Relaxed structures from a DFT study of a neutral C atom on Si's site in clean Si(001)-2×1

They can include metastable forms and reference structures, such as a clean host or a free molecule. Learned potentials proposed many of the starting structures, and made any amorphous part.

A slab (CH32Si223), relaxed in r2SCAN+rVV10 with the first 64 atoms held:
256
Lattice="15.3748 0 0 0 15.3748 0 0 0 32.5" pbc="T T F"
H 1.133 1.922 6
H 2.711 1.922 6
H 4.977 1.922 6
H 6.554 1.922 6
H 8.82 1.922 6
H 10.398 1.922 6
H 12.664 1.922 6
H 14.242 1.922 6
H 1.133 5.766 6
H 2.711 5.766 6
H 4.977 5.766 6
H 6.554 5.766 6
H 8.82 5.766 6
H 10.398 5.766 6
H 12.664 5.766 6
H 14.242 5.766 6
H 1.133 9.609 6
H 2.711 9.609 6
H 4.977 9.609 6
H 6.554 9.609 6
H 8.82 9.609 6
H 10.398 9.609 6
H 12.664 9.609 6
H 14.242 9.609 6
H 1.133 13.453 6
H 2.711 13.453 6
H 4.977 13.453 6
H 6.554 13.453 6
H 8.82 13.453 6
H 10.398 13.453 6
H 12.664 13.453 6
H 14.242 13.453 6
Si 0 1.922 6.968
Si 3.844 1.922 6.968
Si 7.687 1.922 6.968
Si 11.531 1.922 6.968
Si 0 5.766 6.968
Si 3.844 5.766 6.968
Si 7.687 5.766 6.968
Si 11.531 5.766 6.968
Si 0 9.609 6.968
Si 3.844 9.609 6.968
Si 7.687 9.609 6.968
Si 11.531 9.609 6.968
Si 0 13.453 6.968
Si 3.844 13.453 6.968
Si 7.687 13.453 6.968
Si 11.531 13.453 6.968
Si 0 0 8.327
Si 3.844 0 8.327
Si 7.687 0 8.327
Si 11.531 0 8.327
Si 0 3.844 8.327
Si 3.844 3.844 8.327
Si 7.687 3.844 8.327
Si 11.531 3.844 8.327
Si 0 7.687 8.327
Si 3.844 7.687 8.327
Si 7.687 7.687 8.327
Si 11.531 7.687 8.327
Si 0 11.531 8.327
Si 3.844 11.531 8.327
Si 7.687 11.531 8.327
Si 11.531 11.531 8.327
Si 1.922 0 9.675
Si 5.768 0 9.684
Si 9.607 0 9.676
Si 13.453 0 9.682
Si 1.922 3.844 9.673
Si 13.453 3.843 9.68
Si 5.784 3.873 9.709
Si 9.591 3.874 9.701
Si 1.921 7.687 9.671
Si 5.763 7.687 9.683
Si 9.611 7.687 9.675
Si 13.453 7.687 9.679
Si 1.922 11.531 9.673
Si 5.784 11.501 9.709
Si 9.591 11.5 9.702
Si 13.453 11.532 9.68
Si 1.924 1.923 11.024
Si 5.769 1.931 11.035
Si 9.606 1.931 11.02
Si 13.451 1.923 11.038
Si 1.924 5.767 11.02
Si 13.452 5.766 11.033
Si 1.924 9.608 11.02
Si 13.452 9.609 11.033
Si 5.769 13.444 11.035
Si 9.606 13.444 11.02
Si 1.924 13.452 11.024
Si 13.451 13.452 11.038
Si 5.81 5.813 11.095
Si 9.564 5.814 11.082
Si 5.81 9.562 11.095
Si 9.564 9.56 11.082
Si 0.009 1.922 12.382
Si 3.839 1.925 12.382
Si 11.519 1.925 12.382
Si 7.696 1.968 12.38
Si 0.009 5.765 12.378
Si 3.841 5.772 12.375
Si 11.519 5.771 12.374
Si 0.009 9.609 12.378
Si 3.841 9.603 12.375
Si 11.519 9.604 12.374
Si 7.696 13.406 12.38
Si 0.008 13.452 12.382
Si 3.839 13.45 12.382
Si 11.519 13.45 12.382
Si 7.696 6.036 12.563
Si 7.696 9.338 12.563
Si 0.017 0 13.735
Si 3.837 0 13.734
Si 7.705 0 13.722
Si 11.52 0 13.734
Si 0.009 3.845 13.735
Si 3.834 3.85 13.732
Si 7.696 3.935 13.731
Si 11.506 3.85 13.732
Si 0.017 7.687 13.729
Si 3.933 7.688 13.727
C 7.699 7.687 13.716
Si 11.432 7.688 13.723
Si 7.696 11.439 13.731
Si 0.009 11.529 13.735
Si 3.834 11.525 13.732
Si 11.506 11.525 13.732
Si 6.052 7.687 14.86
Si 9.333 7.687 14.899
Si 13.415 7.687 15.045
Si 1.928 0 15.114
Si 5.777 0 15.055
Si 9.608 0 15.11
Si 13.457 0 15.06
Si 1.921 3.846 15.111
Si 5.769 3.846 15.059
Si 9.595 3.845 15.113
Si 13.443 3.846 15.056
Si 1.972 7.687 15.098
Si 1.921 11.529 15.111
Si 5.769 11.529 15.059
Si 9.595 11.529 15.113
Si 13.443 11.529 15.056
Si 5.823 5.815 16.324
Si 5.823 9.56 16.324
Si 5.772 1.922 16.398
Si 13.451 1.924 16.4
Si 9.548 5.817 16.395
Si 13.445 5.773 16.392
Si 9.548 9.558 16.395
Si 13.445 9.601 16.392
Si 5.772 13.453 16.398
Si 13.451 13.451 16.401
Si 1.924 1.924 16.478
Si 9.604 1.921 16.476
Si 1.929 5.774 16.468
Si 1.929 9.601 16.468
Si 1.924 13.451 16.477
Si 9.604 13.453 16.476
Si 3.922 5.801 17.735
Si 11.529 5.802 17.735
Si 3.922 9.573 17.735
Si 11.529 9.572 17.735
Si 3.889 1.923 17.788
Si 7.648 1.922 17.798
Si 11.565 1.923 17.789
Si 15.335 1.925 17.792
Si 7.647 5.763 17.786
Si 15.335 5.774 17.783
Si 7.647 9.612 17.786
Si 15.335 9.602 17.783
Si 3.889 13.451 17.788
Si 7.648 13.454 17.798
Si 11.565 13.451 17.789
Si 15.335 13.45 17.793
Si 3.882 0 19.145
Si 11.561 0 19.147
Si 15.289 0 19.145
Si 7.654 3.847 19.149
Si 3.952 3.87 19.107
Si 11.59 3.871 19.107
Si 15.342 3.853 19.141
Si 3.886 7.687 19.135
Si 7.602 7.688 19.14
Si 11.553 7.687 19.137
Si 15.289 7.688 19.146
Si 3.952 11.504 19.107
Si 7.654 11.529 19.149
Si 11.59 11.503 19.107
Si 15.342 11.523 19.141
Si 7.603 0 19.152
Si 1.893 0 20.374
Si 9.578 0 20.386
Si 9.641 3.849 20.379
Si 1.972 3.861 20.351
Si 1.897 7.687 20.368
Si 9.572 7.688 20.382
Si 1.972 11.514 20.351
Si 9.641 11.526 20.379
Si 5.735 0 20.622
Si 13.419 0 20.616
Si 5.794 3.85 20.615
Si 13.465 3.861 20.592
Si 5.738 7.687 20.616
Si 13.415 7.687 20.611
Si 5.794 11.525 20.615
Si 13.465 11.514 20.592
Si 1.937 1.934 21.688
Si 9.611 1.926 21.712
Si 1.93 5.768 21.703
Si 9.608 5.767 21.716
Si 1.93 9.607 21.703
Si 9.607 9.608 21.716
Si 1.937 13.44 21.687
Si 9.611 13.45 21.711
Si 5.764 1.926 22.017
Si 13.441 1.935 22
Si 5.766 5.768 22.02
Si 13.446 5.767 22.015
Si 5.766 9.607 22.021
Si 13.446 9.608 22.015
Si 5.764 13.449 22.017
Si 13.441 13.439 22
Si 0.111 1.831 23.221
Si 0.112 5.871 23.242
Si 0.112 9.502 23.243
Si 0.112 13.541 23.22
Si 7.797 1.819 23.254
Si 3.732 2.032 23.253
Si 11.419 2.034 23.258
Si 3.734 5.662 23.258
Si 11.418 5.661 23.262
Si 7.797 5.872 23.261
Si 7.796 9.501 23.262
Si 3.734 9.714 23.258
Si 11.418 9.716 23.263
Si 3.732 13.344 23.253
Si 11.419 13.343 23.258
Si 7.798 13.555 23.254
Si 2.842 0 23.975
Si 10.543 0.001 23.993
Si 1.002 3.847 23.982
Si 8.679 3.845 23.998
Si 2.846 7.688 23.995
Si 10.536 7.689 24.003
Si 1.002 11.525 23.982
Si 8.678 11.529 23.998
Si 0.613 -0.001 24.659
Si 8.317 -0.001 24.704
Si 3.22 3.845 24.715
Si 10.901 3.846 24.719
Si 0.619 7.686 24.701
Si 8.311 7.687 24.719
Si 3.221 11.531 24.715
Si 10.9 11.531 24.719
